Relaxed structures from a DFT study of these cases:
- trichloro(cyclopentadienyl)hafnium adsorbed on a full inhibitor layer of bis(dimethylamino)dimethylsilane (bound by SiMe2(NMe2)2 + H* → SiC4H12N* + C2H7N; 1.7 per nm²) on amorphous HfO2 with 6.7 OH per nm²
- the reaction O-H* + HfCpCl3 → O-Hf(C5H5)Cl2* + HCl (HfCpCl3 = trichloro(cyclopentadienyl)hafnium) at a full inhibitor layer of bis(dimethylamino)dimethylsilane (bound by SiMe2(NMe2)2 + H* → SiC4H12N* + C2H7N; 1.7 per nm²) on amorphous HfO2 with 6.7 OH per nm²
- the reaction O-H* + HfCpCl3 → O-HfCl3* + CpH (HfCpCl3 = trichloro(cyclopentadienyl)hafnium) at a full inhibitor layer of bis(dimethylamino)dimethylsilane (bound by SiMe2(NMe2)2 + H* → SiC4H12N* + C2H7N; 1.7 per nm²) on amorphous HfO2 with 6.7 OH per nm²
- the reaction O-[C4H12NSi]* + HfCpCl3 → O-Hf(C5H5)Cl2* + [C4H12NSi]Cl (HfCpCl3 = trichloro(cyclopentadienyl)hafnium) at a full inhibitor layer of bis(dimethylamino)dimethylsilane (bound by SiMe2(NMe2)2 + H* → SiC4H12N* + C2H7N; 1.7 per nm²) on amorphous HfO2 with 6.7 OH per nm²
- trichloro(cyclopentadienyl)hafnium adsorbed on a full inhibitor layer of bis(dimethylamino)dimethylsilane (bound by SiMe2(NMe2)2 + H* → SiC4H12N* + C2H7N; 1.7 per nm²), less one molecule per cell, on amorphous HfO2 with 6.7 OH per nm²
- the reaction O-H* + HfCpCl3 → O-HfCl3* + CpH (HfCpCl3 = trichloro(cyclopentadienyl)hafnium) at a full inhibitor layer of bis(dimethylamino)dimethylsilane (bound by SiMe2(NMe2)2 + H* → SiC4H12N* + C2H7N; 1.7 per nm²), less one molecule per cell, on amorphous HfO2 with 6.7 OH per nm²
- the reaction O-H* + HfCpCl3 → O-Hf(C5H5)Cl2* + HCl (HfCpCl3 = trichloro(cyclopentadienyl)hafnium) at a full inhibitor layer of bis(dimethylamino)dimethylsilane (bound by SiMe2(NMe2)2 + H* → SiC4H12N* + C2H7N; 1.7 per nm²), less one molecule per cell, on amorphous HfO2 with 6.7 OH per nm²
- the reaction O-[C4H12NSi]* + HfCpCl3 → O-Hf(C5H5)Cl2* + [C4H12NSi]Cl (HfCpCl3 = trichloro(cyclopentadienyl)hafnium) at a full inhibitor layer of bis(dimethylamino)dimethylsilane (bound by SiMe2(NMe2)2 + H* → SiC4H12N* + C2H7N; 1.7 per nm²), less one molecule per cell, on amorphous HfO2 with 6.7 OH per nm²

They can include metastable forms and reference structures, such as a clean host or a free molecule. Learned potentials proposed many of the starting structures, and made any amorphous part.

A slab (C13Cl2H40Hf29N2O63Si2), relaxed in r2SCAN+rVV10 with the first 49 atoms held:
151
Lattice="11.0452 0 0 -0.3012 10.8186 0 0 0 32.5" pbc="T T F"
H 3.936 6.808 6
O 4.147 7.473 6.655
H 0.503 1.544 7.021
H 2.618 3.776 7.005
O 1.034 0.885 7.479
O 1.971 3.436 7.627
H 6.892 8.544 7.691
O 1.544 9.102 7.869
O 9.528 8.735 8.066
Hf 3.057 7.979 8.209
H 4.377 10.627 8.22
O 2.018 6.307 8.3
O 4.565 9.685 8.312
O 6.901 8.257 8.61
Hf -0.088 9.996 8.559
O 10.165 4.413 8.75
Hf 2.333 1.742 8.914
O 4.261 1.958 8.916
Hf 1.026 4.792 8.981
H 6.879 6.044 8.958
O 9.872 0.572 9.287
O 6.962 5.309 9.578
O 7.571 2.533 9.751
Hf 8.725 8.243 9.782
O 1.72 0.124 9.932
Hf 5.617 9.168 10.042
O 1.548 3.061 10.13
Hf 8.717 4.309 10.109
O 3.958 7.954 10.117
Hf 5.618 2.347 10.356
O 9.403 6.454 10.389
O 10.53 9.066 10.431
O 5.564 0.263 10.567
Hf 8.797 1.012 10.78
O 7.66 9.826 10.836
O 0.983 5.385 10.872
O 5.046 4.194 10.951
O 6.887 7.56 10.973
O 9.74 2.813 11.216
Hf 6.206 5.764 11.69
O 1.466 8.172 11.661
Hf 0.733 10.249 11.7
Hf -0.152 6.857 11.828
Hf 0.517 3.438 11.92
O 7.726 4.499 11.956
O 4.279 2.079 12.061
O 6.846 1.814 12.203
Hf 3.387 7.977 12.179
O 5.192 9.052 12.168
O 9.999 0.181 12.232
O 4.181 6.134 12.345
O 1.007 1.504 12.366
Hf 5.149 0.307 12.639
O 10.292 5.04 12.596
O 2.788 10.205 12.575
O 9.391 8.121 12.807
Hf 7.375 8.699 12.757
Hf 4.063 3.979 12.857
O 2.073 4.02 13.186
O 6.795 6.832 13.42
O 6.708 10.473 13.479
Hf 7.447 3.161 13.563
O 5.813 4.337 13.652
O 0.441 9.912 13.733
O 0.361 6.881 13.915
Hf 10.785 1.072 13.989
O 8.84 1.727 14.215
O 3.054 8.136 14.247
O -0.052 3.16 14.251
O 4.512 0.024 14.574
Hf 10.262 5.146 14.579
O 3.856 2.742 14.839
O 8.313 4.678 14.761
Hf 10.112 8.574 14.757
Hf 2.241 10.088 14.753
O 7.828 8.698 14.891
O 6.515 1.878 15.022
Hf 7.874 0.196 15.14
O 1.55 1.235 15.11
Hf 1.917 3.348 15.148
O 3.364 5.286 15.091
Hf 7.364 6.528 15.281
Hf 1.955 6.794 15.336
O 9.566 10.495 15.324
O 9.4 6.807 15.604
O 0.808 5.063 15.805
H 4.948 7.743 15.759
O 0.994 8.62 15.825
Hf 4.831 1.464 15.965
O 5.484 7.04 16.149
H 6.952 4.185 16.536
O 6.542 5.054 16.602
O 3.059 10.793 16.745
Hf 4.412 5.176 16.886
O 6.661 0.156 16.985
O 2.647 3.754 17.148
O 2.895 6.725 17.161
O 5.104 3.031 17.358
H 0.488 0.626 17.546
Cl 9.117 1.931 17.484
H 1.944 4.268 17.565
H 2.871 7.555 17.721
H 0.036 9.709 17.766
H 5.729 3.108 18.085
Cl 8.52 8.817 18.127
Si 2.332 10.528 18.192
C 0.49 10.607 18.174
H 4.834 9.407 18.301
Hf 7.88 0.14 18.474
N 2.84 8.933 18.742
H 7.207 6.007 18.754
O 4.645 5.451 18.873
H 4.607 7.808 19.012
C 4.268 8.846 19.049
H 4.255 1.339 19.176
H 2.632 1.952 19.164
H 0.106 10.784 19.185
C 3.219 1.048 19.349
H 8.629 5.258 19.491
H 0.97 8.336 19.489
C 7.665 5.737 19.704
C 2.022 8.295 19.772
H 2.304 7.242 19.865
H 4.486 9.241 20.049
H 7.002 2.624 20.134
H 7.878 6.663 20.265
H 5.465 0.41 20.386
H 3.101 0.778 20.402
C 7.338 1.616 20.365
N 6.795 4.832 20.443
Si 5.082 5.205 20.408
C 6.535 0.453 20.487
C 8.68 1.236 20.625
H 9.537 1.89 20.569
H 2.143 8.766 20.76
C 7.085 10.18 20.796
H 4.53 2.812 20.867
H 3.106 3.837 20.929
H 6.784 9.151 20.922
C 8.406 10.673 20.894
H 9.286 10.074 21.077
C 4.165 3.784 21.196
H 5.461 7.524 21.265
C 4.823 6.682 21.535
H 8.339 4.059 21.647
H 3.795 7.044 21.563
C 7.36 4.54 21.751
H 4.231 3.819 22.286
H 6.717 3.858 22.311
H 7.508 5.449 22.357
H 5.092 6.384 22.553

A slab (C8H36Hf28N2O63Si2), relaxed in r2SCAN+rVV10 with the first 49 atoms held:
139
Lattice="11.0452 0 0 -0.3012 10.8186 0 0 0 30" pbc="T T F"
H 3.936 6.808 6
O 4.147 7.473 6.655
H 0.503 1.544 7.021
H 2.618 3.776 7.005
O 1.034 0.885 7.479
O 1.971 3.436 7.627
H 6.892 8.544 7.691
O 1.544 9.102 7.87
O 9.528 8.735 8.066
Hf 3.057 7.979 8.209
H 4.377 10.627 8.22
O 2.018 6.307 8.3
O 4.565 9.685 8.312
O 6.901 8.257 8.61
Hf -0.088 9.996 8.559
O 10.165 4.413 8.75
Hf 2.333 1.742 8.914
O 4.261 1.958 8.916
Hf 1.026 4.792 8.981
H 6.879 6.044 8.958
O 9.872 0.572 9.287
O 6.962 5.309 9.578
O 7.571 2.533 9.751
Hf 8.725 8.243 9.782
O 1.72 0.124 9.932
Hf 5.617 9.168 10.042
O 1.548 3.061 10.13
Hf 8.717 4.309 10.109
O 3.958 7.954 10.117
Hf 5.618 2.347 10.356
O 9.403 6.454 10.389
O 10.53 9.066 10.431
O 5.564 0.263 10.567
Hf 8.797 1.012 10.78
O 7.66 9.826 10.836
O 0.983 5.385 10.872
O 5.046 4.194 10.951
O 6.887 7.56 10.973
O 9.74 2.813 11.216
Hf 6.206 5.764 11.69
O 1.466 8.172 11.661
Hf 0.733 10.249 11.7
Hf -0.152 6.857 11.828
Hf 0.517 3.438 11.92
O 7.726 4.499 11.956
O 4.279 2.079 12.061
O 6.846 1.814 12.203
Hf 3.387 7.977 12.179
O 5.192 9.052 12.168
O 9.965 0.172 12.265
O 4.177 6.117 12.343
O 0.994 1.487 12.351
O 2.789 10.184 12.548
Hf 5.15 0.299 12.632
O 10.292 5.037 12.599
Hf 7.384 8.703 12.739
Hf 4.037 3.971 12.813
O 9.41 8.102 12.791
O 2.074 3.961 13.152
O 6.749 6.897 13.464
O 6.694 10.465 13.484
Hf 7.491 3.144 13.594
O 5.804 4.291 13.606
O 0.456 9.911 13.732
O 0.386 6.874 13.915
Hf 10.792 1.066 13.996
O -0.058 3.156 14.226
O 3.019 8.121 14.238
O 8.866 1.74 14.27
O 4.446 0.097 14.53
Hf 10.239 5.158 14.584
Hf 10.16 8.603 14.744
O 8.293 4.712 14.815
O 7.945 8.773 14.835
Hf 2.256 10.085 14.765
H 5.788 4.921 14.909
O 3.873 2.801 14.981
Hf 7.906 0.148 15.136
O 1.568 1.221 15.094
O 6.558 1.886 15.061
Hf 1.882 3.322 15.123
O 3.234 5.225 15.055
Hf 7.442 6.72 15.37
Hf 1.941 6.803 15.362
O 9.625 10.525 15.395
O 9.479 6.849 15.626
O 0.763 5.047 15.826
O 5.87 5.38 15.828
O 1.002 8.626 15.858
Hf 4.89 1.403 16.009
O 6.232 10.773 16.707
O 3.114 10.723 16.773
Hf 4.199 4.832 16.856
O 6.718 7.663 16.989
H 6.127 9.846 16.985
O 2.43 3.611 17.207
O 2.969 6.598 17.176
O 5.029 2.938 17.424
H 1.709 4.18 17.514
H 7.652 4.593 17.505
H 8.155 2.915 17.606
H 6.141 7.164 17.583
H 3.008 7.396 17.773
H 0.11 9.977 17.754
H 0.738 0.883 17.869
H 5.731 3.055 18.15
C 7.97 3.817 18.202
Si 2.489 10.477 18.276
C 0.651 10.73 18.324
O 5.119 5.519 18.529
H 8.915 4.122 18.672
H 4.974 9.21 18.718
N 2.898 8.841 18.832
H 3.264 1.894 19.2
N 6.917 3.566 19.187
H 0.944 8.198 19.278
C 3.592 0.881 19.443
H 4.684 0.867 19.397
H 7.8 6.704 19.388
H 4.535 7.662 19.438
C 4.255 8.717 19.376
H 0.273 10.746 19.35
H 7.489 1.577 19.539
C 1.932 8.212 19.736
Si 6.042 4.998 19.758
H 2.232 7.177 19.928
C 7.302 2.498 20.103
C 7.249 6.327 20.254
H 4.346 9.162 20.377
H 3.301 0.662 20.476
H 8.221 2.736 20.659
H 6.735 7.179 20.706
H 1.864 8.723 20.709
H 6.503 2.301 20.816
H 4.334 3.625 20.906
H 7.973 5.952 20.983
C 4.978 4.463 21.187
H 4.33 5.294 21.48
H 5.557 4.17 22.066

A slab (C13Cl3H41Hf29N2O63Si2), relaxed in r2SCAN+rVV10 with the first 49 atoms held:
153
Lattice="11.0452 0 0 -0.3012 10.8186 0 0 0 32.5" pbc="T T F"
H 3.936 6.808 6
O 4.147 7.473 6.655
H 0.503 1.544 7.021
H 2.618 3.776 7.005
O 1.034 0.885 7.479
O 1.971 3.436 7.627
H 6.892 8.544 7.691
O 1.544 9.102 7.869
O 9.528 8.735 8.066
Hf 3.057 7.979 8.209
H 4.377 10.627 8.22
O 2.018 6.307 8.3
O 4.565 9.685 8.312
O 6.901 8.257 8.61
Hf -0.088 9.996 8.559
O 10.165 4.413 8.75
Hf 2.333 1.742 8.914
O 4.261 1.958 8.916
Hf 1.026 4.792 8.981
H 6.879 6.044 8.958
O 9.872 0.572 9.287
O 6.962 5.309 9.578
O 7.571 2.533 9.751
Hf 8.725 8.243 9.782
O 1.72 0.124 9.932
Hf 5.617 9.168 10.042
O 1.548 3.061 10.13
Hf 8.717 4.309 10.109
O 3.958 7.954 10.117
Hf 5.618 2.347 10.356
O 9.403 6.454 10.389
O 10.53 9.066 10.431
O 5.564 0.263 10.567
Hf 8.797 1.012 10.78
O 7.66 9.826 10.836
O 0.983 5.385 10.872
O 5.046 4.194 10.951
O 6.887 7.56 10.973
O 9.74 2.813 11.216
Hf 6.206 5.764 11.69
O 1.466 8.172 11.661
Hf 0.733 10.249 11.7
Hf -0.152 6.857 11.828
Hf 0.517 3.438 11.92
O 7.726 4.499 11.956
O 4.279 2.079 12.061
O 6.846 1.814 12.203
Hf 3.387 7.977 12.179
O 5.192 9.052 12.168
O 9.965 0.175 12.264
O 0.997 1.493 12.353
O 4.189 6.121 12.365
Hf 5.168 0.302 12.626
O 10.291 5.043 12.606
O 2.78 10.182 12.551
Hf 7.389 8.702 12.734
Hf 4.058 3.944 12.842
O 9.408 8.099 12.786
O 2.082 4.02 13.149
O 6.745 6.898 13.479
O 6.716 10.472 13.459
Hf 7.475 3.166 13.596
O 5.801 4.31 13.679
O 0.446 9.902 13.73
O 0.373 6.883 13.928
Hf 10.785 1.067 13.995
O -0.055 3.162 14.214
O 3.005 8.097 14.23
O 8.866 1.762 14.282
O 4.472 0.059 14.51
Hf 10.232 5.168 14.594
Hf 10.154 8.604 14.746
Hf 2.254 10.088 14.75
O 3.848 2.728 14.838
O 8.273 4.737 14.819
O 7.951 8.777 14.819
O 6.554 1.883 15.04
Hf 7.904 0.152 15.12
O 1.551 1.207 15.077
Hf 1.873 3.315 15.1
H 5.771 4.897 15.23
O 3.22 5.154 15.215
Hf 7.414 6.736 15.373
Hf 1.941 6.805 15.369
O 9.623 10.529 15.4
O 9.448 6.858 15.642
O 0.763 5.047 15.826
Hf 4.865 1.424 15.949
O 1 8.616 15.871
O 5.848 5.428 16.084
O 6.206 10.75 16.645
O 3.11 10.75 16.693
H 8.195 3.135 16.832
O 6.665 7.841 16.917
H 6.116 9.806 16.891
Hf 4.063 4.857 17.047
O 2.496 3.403 17.146
O 3.12 6.775 17.118
O 5.163 3.02 17.357
H 6.024 7.428 17.5
H 8.218 4.702 17.62
H 3.029 7.596 17.695
H 1.808 3.691 17.77
C 8.482 3.653 17.751
H 0.293 10.811 17.756
H 5.973 3.05 17.91
H 9.573 3.582 17.871
H 7.87 1.084 18.235
H 1.295 1.502 18.343
Si 2.682 10.564 18.268
H 0.658 8.536 18.371
C 1.27 0.423 18.502
N 2.693 8.86 18.743
H 5.326 0.221 18.867
N 7.761 3.084 18.889
H 4.317 1.644 19.117
C 8.14 1.685 19.107
O 3.896 4.967 19.112
C 1.394 8.312 19.142
C 4.352 0.562 19.231
H 1.458 7.227 19.227
H 4.739 8.807 19.231
H 9.219 1.581 19.283
H 6.225 5.877 19.335
H 7.961 6.268 19.348
H 0.867 0.241 19.499
Cl 0.748 4.727 19.529
H 3.836 7.351 19.65
C 3.787 8.442 19.621
C 7.151 5.796 19.907
H 7.599 1.274 19.961
H 1.034 8.72 20.098
H 4.302 0.354 20.299
Si 7.517 4.028 20.315
Hf 2.872 4.531 20.663
H 3.685 8.813 20.65
H 7.018 6.359 20.834
Cl 2.491 2.248 21.199
Cl 5.805 3.184 21.198
H 9.776 4.248 21.246
H 2.038 7.427 21.409
C 8.831 3.838 21.61
H 4.626 6.806 21.821
H 8.998 2.789 21.86
C 2.41 6.583 21.961
C 3.77 6.256 22.182
H 8.548 4.362 22.525
H 0.535 5.571 22.602
C 1.614 5.613 22.617
C 3.802 5.078 22.967
C 2.472 4.693 23.242
H 4.689 4.56 23.294
H 2.173 3.806 23.778

A slab (C9Cl2H29Hf29NO63Si), relaxed in r2SCAN+rVV10 with the first 49 atoms held:
134
Lattice="11.0452 0 0 -0.3012 10.8186 0 0 0 32.5" pbc="T T F"
H 3.936 6.808 6
O 4.147 7.473 6.655
H 0.503 1.544 7.021
H 2.618 3.776 7.005
O 1.034 0.885 7.479
O 1.971 3.436 7.627
H 6.892 8.544 7.691
O 1.544 9.102 7.869
O 9.528 8.735 8.066
Hf 3.057 7.979 8.209
H 4.377 10.627 8.22
O 2.018 6.307 8.3
O 4.565 9.685 8.312
O 6.901 8.257 8.61
Hf -0.088 9.996 8.559
O 10.165 4.413 8.75
Hf 2.333 1.742 8.914
O 4.261 1.958 8.916
Hf 1.026 4.792 8.981
H 6.879 6.044 8.958
O 9.872 0.572 9.287
O 6.962 5.309 9.578
O 7.571 2.533 9.751
Hf 8.725 8.243 9.782
O 1.72 0.124 9.932
Hf 5.617 9.168 10.042
O 1.548 3.061 10.13
Hf 8.717 4.309 10.109
O 3.958 7.954 10.117
Hf 5.618 2.347 10.356
O 9.403 6.454 10.389
O 10.53 9.066 10.431
O 5.564 0.263 10.567
Hf 8.797 1.012 10.78
O 7.66 9.826 10.836
O 0.983 5.385 10.872
O 5.046 4.194 10.951
O 6.887 7.56 10.973
O 9.74 2.813 11.216
Hf 6.206 5.764 11.69
O 1.466 8.172 11.661
Hf 0.733 10.249 11.7
Hf -0.152 6.857 11.828
Hf 0.517 3.438 11.92
O 7.726 4.499 11.956
O 4.279 2.079 12.061
O 6.846 1.814 12.203
Hf 3.387 7.977 12.179
O 5.192 9.052 12.168
O 9.968 0.177 12.263
O 0.998 1.494 12.356
O 4.183 6.124 12.351
O 2.787 10.188 12.546
Hf 5.154 0.298 12.63
O 10.297 5.041 12.608
Hf 7.387 8.708 12.738
Hf 4.039 3.953 12.82
O 9.412 8.104 12.784
O 2.07 4.004 13.159
O 6.761 6.899 13.465
O 6.695 10.468 13.487
Hf 7.488 3.152 13.595
O 5.803 4.306 13.613
O 0.452 9.915 13.732
O 0.378 6.88 13.922
Hf 10.789 1.072 14.001
O -0.052 3.159 14.228
O 3.009 8.122 14.238
O 8.86 1.746 14.274
O 4.452 0.083 14.527
Hf 10.24 5.154 14.596
Hf 10.152 8.609 14.739
O 8.292 4.724 14.792
O 7.958 8.78 14.824
Hf 2.249 10.089 14.765
O 3.854 2.765 14.864
H 5.775 4.932 14.919
Hf 7.898 0.155 15.143
O 1.561 1.227 15.095
O 6.542 1.895 15.056
Hf 1.893 3.331 15.116
O 3.254 5.245 15.106
Hf 7.445 6.724 15.364
Hf 1.924 6.816 15.36
O 9.622 10.532 15.399
O 9.481 6.857 15.639
O 0.781 5.04 15.831
O 5.866 5.407 15.832
O 0.996 8.637 15.865
Hf 4.858 1.418 15.973
O 6.19 10.782 16.68
O 3.092 10.735 16.753
Hf 4.204 4.962 16.899
O 6.644 7.753 16.907
H 6.063 9.851 16.942
O 2.56 3.572 17.192
O 2.945 6.675 17.191
O 5.144 3.052 17.351
H 6.091 3.178 17.53
H 6.019 7.276 17.47
H 0.045 10.594 17.522
H 1.818 3.992 17.648
H 2.921 7.488 17.773
H 0.948 1.358 18
Cl 8.108 4.154 18.198
C 0.961 0.296 18.258
Si 2.429 10.549 18.255
O 5.183 5.734 18.525
H 0.494 8.39 18.451
N 2.512 8.86 18.815
H 9.017 7.232 18.912
H 0.501 0.184 19.243
H 3.596 1.844 19.174
C 1.241 8.254 19.233
H 6.68 8.422 19.345
H 4.807 0.59 19.382
C 3.733 0.788 19.419
H 1.381 7.179 19.385
H 4.511 8.988 19.461
Hf 6.633 5.325 19.676
C 8.399 7.1 19.788
C 3.564 8.559 19.789
H 3.701 7.475 19.866
C 7.152 7.724 20.016
H 0.859 8.678 20.172
H 3.414 0.65 20.456
H 3.339 8.951 20.791
C 8.673 6.251 20.891
H 9.538 5.612 20.997
Cl 5.758 3.649 21.084
C 6.637 7.236 21.243
H 5.694 7.51 21.693
C 7.59 6.335 21.789
H 7.477 5.777 22.705

A slab (C9Cl3H30Hf29NO63Si), relaxed in r2SCAN+rVV10 with the first 49 atoms held:
136
Lattice="11.0452 0 0 -0.3012 10.8186 0 0 0 30" pbc="T T F"
H 3.936 6.808 6
O 4.147 7.473 6.655
H 0.503 1.544 7.021
H 2.618 3.776 7.005
O 1.034 0.885 7.479
O 1.971 3.436 7.627
H 6.892 8.544 7.691
O 1.544 9.102 7.87
O 9.528 8.735 8.066
Hf 3.057 7.979 8.209
H 4.377 10.627 8.22
O 2.018 6.307 8.3
O 4.565 9.685 8.312
O 6.901 8.257 8.61
Hf -0.088 9.996 8.559
O 10.165 4.413 8.75
Hf 2.333 1.742 8.914
O 4.261 1.958 8.916
Hf 1.026 4.792 8.981
H 6.879 6.044 8.958
O 9.872 0.572 9.287
O 6.962 5.309 9.578
O 7.571 2.533 9.751
Hf 8.725 8.243 9.782
O 1.72 0.124 9.932
Hf 5.617 9.168 10.042
O 1.548 3.061 10.13
Hf 8.717 4.309 10.109
O 3.958 7.954 10.117
Hf 5.618 2.347 10.356
O 9.403 6.454 10.389
O 10.53 9.066 10.431
O 5.564 0.263 10.567
Hf 8.797 1.012 10.78
O 7.66 9.826 10.836
O 0.983 5.385 10.872
O 5.046 4.194 10.951
O 6.887 7.56 10.973
O 9.74 2.813 11.216
Hf 6.206 5.764 11.69
O 1.466 8.172 11.661
Hf 0.733 10.249 11.7
Hf -0.152 6.857 11.828
Hf 0.517 3.438 11.92
O 7.726 4.499 11.956
O 4.279 2.079 12.061
O 6.846 1.814 12.203
Hf 3.387 7.977 12.179
O 5.192 9.052 12.168
O 10.011 0.166 12.218
O 1.023 1.487 12.33
O 4.16 6.14 12.37
O 2.811 10.208 12.524
Hf 5.269 0.333 12.611
O 10.289 5.061 12.593
Hf 4.035 3.933 12.821
O 9.369 8.091 12.769
Hf 7.357 8.69 12.761
O 2.066 4.005 13.141
O 6.706 6.889 13.47
O 6.743 10.472 13.533
Hf 7.499 3.141 13.618
O 5.808 4.304 13.582
O 0.498 9.849 13.769
Hf 10.784 1.067 13.953
O 0.349 6.925 13.962
O -0.08 3.167 14.171
O 8.864 1.725 14.274
O 2.854 8.207 14.34
O 4.502 0.228 14.442
Hf 10.196 5.16 14.574
Hf 2.361 10.266 14.613
Hf 10.052 8.563 14.722
O 8.26 4.676 14.833
O 3.873 2.87 14.89
H 5.727 4.84 14.928
O 7.902 8.729 14.859
O 1.559 1.272 15.021
O 6.595 1.939 15.082
Hf 1.842 3.35 15.108
O 3.137 5.254 15.13
Hf 7.928 0.139 15.235
O 9.634 10.503 15.21
Hf 7.369 6.65 15.39
Hf 1.887 6.781 15.442
O 9.391 6.802 15.607
O 0.705 5.046 15.806
O 5.804 5.287 15.85
Hf 4.903 1.499 16.005
O 0.586 8.429 16.324
O 3.433 0.021 16.559
O 6.397 0.027 16.67
Hf 4.144 4.795 16.914
O 6.698 7.487 17.057
H 5.967 10.014 17.148
O 2.41 3.538 17.163
O 2.956 6.578 17.215
H 2.608 10.811 17.375
O 4.972 2.911 17.498
H 2.422 2.772 17.749
H 6.099 7.04 17.67
H 10.798 5.808 17.779
Cl 8.855 9.981 17.839
H 8.233 3.201 17.879
H 3.036 7.218 17.948
H 7.604 4.855 17.955
H 5.733 3.064 18.241
Hf 0.169 8.959 18.227
H 8.603 7.289 18.317
Cl 0.879 0.568 18.47
C 7.872 3.983 18.556
O 4.972 5.48 18.616
C 10.669 6.492 18.605
C 9.519 7.26 18.888
Cl 2.594 9.006 18.946
H 8.687 4.264 19.231
N 6.692 3.507 19.291
H 7.485 1.572 19.51
H 1.612 6.426 19.585
C 0.61 6.821 19.554
Si 5.638 4.798 19.934
C 9.788 8.038 20.048
C 7.026 2.351 20.127
H 7.36 6.536 20.269
H 3.849 3.153 20.43
C 0.064 7.775 20.453
H 9.109 8.745 20.499
H 6.124 1.942 20.579
H 7.736 2.61 20.922
C 6.613 6.046 20.896
C 4.338 3.968 20.972
H 3.567 4.697 21.233
H 5.951 6.821 21.29
H 0.59 8.241 21.272
H 7.135 5.589 21.741
H 4.734 3.562 21.905

A slab (C9Cl3H30Hf29NO63Si), relaxed in r2SCAN+rVV10 with the first 49 atoms held:
136
Lattice="11.0452 0 0 -0.3012 10.8186 0 0 0 30" pbc="T T F"
H 3.936 6.808 6
O 4.147 7.473 6.655
H 0.503 1.544 7.021
H 2.618 3.776 7.005
O 1.034 0.885 7.479
O 1.971 3.436 7.627
H 6.892 8.544 7.691
O 1.544 9.102 7.87
O 9.528 8.735 8.066
Hf 3.057 7.979 8.209
H 4.377 10.627 8.22
O 2.018 6.307 8.3
O 4.565 9.685 8.312
O 6.901 8.257 8.61
Hf -0.088 9.996 8.559
O 10.165 4.413 8.75
Hf 2.333 1.742 8.914
O 4.261 1.958 8.916
Hf 1.026 4.792 8.981
H 6.879 6.044 8.958
O 9.872 0.572 9.287
O 6.962 5.309 9.578
O 7.571 2.533 9.751
Hf 8.725 8.243 9.782
O 1.72 0.124 9.932
Hf 5.617 9.168 10.042
O 1.548 3.061 10.13
Hf 8.717 4.309 10.109
O 3.958 7.954 10.117
Hf 5.618 2.347 10.356
O 9.403 6.454 10.389
O 10.53 9.066 10.431
O 5.564 0.263 10.567
Hf 8.797 1.012 10.78
O 7.66 9.826 10.836
O 0.983 5.385 10.872
O 5.046 4.194 10.951
O 6.887 7.56 10.973
O 9.74 2.813 11.216
Hf 6.206 5.764 11.69
O 1.466 8.172 11.661
Hf 0.733 10.249 11.7
Hf -0.152 6.857 11.828
Hf 0.517 3.438 11.92
O 7.726 4.499 11.956
O 4.279 2.079 12.061
O 6.846 1.814 12.203
Hf 3.387 7.977 12.179
O 5.192 9.052 12.168
O 9.977 0.151 12.255
O 0.992 1.469 12.317
O 4.176 6.129 12.346
O 2.811 10.187 12.543
Hf 5.215 0.324 12.613
O 10.302 5.056 12.593
Hf 7.378 8.695 12.734
Hf 4.042 3.978 12.788
O 9.388 8.086 12.762
O 2.098 3.905 13.134
O 6.727 6.888 13.456
O 6.722 10.468 13.465
Hf 7.51 3.139 13.604
O 5.803 4.278 13.59
O 0.475 9.876 13.763
Hf 10.809 1.057 13.981
O 0.361 6.924 13.985
O 8.882 1.732 14.224
O -0.061 3.146 14.172
O 2.848 8.156 14.313
O 4.485 0.222 14.467
Hf 10.225 5.171 14.573
Hf 10.095 8.591 14.723
Hf 2.35 10.195 14.68
O 8.288 4.688 14.797
O 7.939 8.767 14.82
H 5.831 4.821 14.904
O 1.624 1.245 14.991
O 3.159 5.244 15.035
Hf 7.917 0.163 15.123
O 6.604 1.899 15.07
Hf 1.882 3.334 15.129
O 3.929 2.903 15.156
Hf 7.392 6.676 15.354
O 9.616 10.532 15.375
Hf 1.928 6.752 15.531
O 9.415 6.834 15.627
O 0.748 4.988 15.755
O 5.918 5.266 15.833
Hf 4.953 1.409 16.082
O 0.712 8.641 16.191
O 3.217 10.708 16.619
O 6.25 10.758 16.688
Hf 4.241 4.697 16.815
O 6.556 7.666 16.871
O 3.447 6.729 16.973
H 6.078 9.845 16.982
O 2.427 3.607 17.197
H 2.884 0.056 17.341
H 5.907 7.24 17.442
H 8.289 9.037 17.442
O 5.113 2.839 17.529
H 1.743 4.059 17.709
H 3.394 7.105 17.861
Cl 0.96 0.552 17.99
H 7.545 4.824 18.05
H 8.229 3.198 18.102
Cl 0.821 6.424 18.178
Hf 0.341 8.931 18.2
H 5.736 3.005 18.335
C 8.889 8.981 18.334
O 4.891 5.359 18.596
H 9.15 6.789 18.552
C 7.842 4.016 18.722
H 9.477 0.281 18.943
C 9.303 7.779 18.949
C 9.315 10.053 19.152
H 8.658 4.371 19.364
N 6.683 3.563 19.494
Cl 2.369 8.964 19.5
H 7.479 1.653 19.866
Si 5.539 4.833 19.986
C 10.001 8.109 20.134
H 7.104 6.743 20.186
C 10.002 9.516 20.261
C 7.045 2.493 20.419
H 3.819 3.154 20.564
H 10.489 7.41 20.797
H 6.161 2.128 20.94
C 6.406 6.23 20.851
H 10.496 10.084 21.034
C 4.248 4.032 21.055
H 7.783 2.819 21.165
H 3.437 4.747 21.216
H 5.677 6.97 21.192
H 6.965 5.887 21.726
H 4.623 3.732 22.035
